Relaxed point defects in CoFe3Al4 (P4/mmm)

Each is one defect in a periodic cell, named by the atoms that it adds and removes. Nearby atoms may have rearranged, and its site needn't be the most stable one. Unless it was free, the lattice is the bulk crystal's, which may come from another functional.

One Fe vacancy (Al32Co8Fe23, net moment 5.7 μB), relaxed in r2SCAN:
63
Lattice="0 7.8 -6.4311 7.8 0 -6.4311 0 -7.8 -6.4311" pbc="T T T"
Al 5.836 -3.905 -14.438
Al 3.895 -1.964 -14.438
Al 5.864 0.005 -14.438
Al 5.864 3.895 -14.438
Al 1.95 0.027 -14.313
Al 3.873 1.95 -14.313
Co 7.74 -3.84 -12.862
Fe 5.85 -1.95 -12.862
Co 3.96 -0.06 -12.862
Fe 5.871 1.95 -12.862
Al 1.95 0.027 -11.411
Al 3.873 1.95 -11.411
Al 5.836 -3.905 -11.286
Al 3.895 -1.964 -11.286
Al 5.864 0.005 -11.286
Al 5.864 3.895 -11.286
Fe 0.025 0.025 -9.688
Fe 3.875 0.025 -9.688
Fe 1.95 1.95 -9.706
Fe 3.875 3.875 -9.688
Fe 3.875 -7.775 -9.605
Fe 1.95 -5.85 -9.587
Fe 5.85 -5.85 -9.647
Fe 0.025 -3.925 -9.605
Fe 3.875 -3.925 -9.605
Fe 1.95 -1.95 -9.647
Fe 5.85 -1.95 -9.647
Fe 5.85 1.95 -9.647
Fe 5.85 5.85 -9.647
Al 0.005 -1.936 -8.007
Al 3.895 -1.936 -8.007
Al 1.95 0.003 -8.009
Al 5.836 0.005 -8.007
Al 0.003 1.95 -8.009
Al 3.897 1.95 -8.009
Al 1.95 3.897 -8.009
Al 0.005 5.836 -8.007
Al 0.027 -5.85 -7.882
Al 1.95 -3.927 -7.882
Co 3.96 -3.84 -6.431
Fe 5.85 -1.95 -6.431
Fe 1.95 -1.929 -6.431
Co 7.74 -0.06 -6.431
Co 0.008 0.008 -6.431
Co 3.892 0.008 -6.431
Fe 1.95 1.95 -6.431
Fe 5.829 1.95 -6.431
Co 0.008 3.892 -6.431
Co 3.892 3.892 -6.431
Fe 1.95 5.829 -6.431
Al 0.027 -5.85 -4.98
Al 1.95 -3.927 -4.98
Al 0.005 -1.936 -4.855
Al 3.895 -1.936 -4.855
Al 1.95 0.003 -4.853
Al 5.836 0.005 -4.855
Al 0.003 1.95 -4.853
Al 3.897 1.95 -4.853
Al 1.95 3.897 -4.853
Al 0.005 5.836 -4.855
Fe 0.025 -3.925 -3.257
Fe 1.95 -1.95 -3.216
Fe 0.025 0.025 -3.174
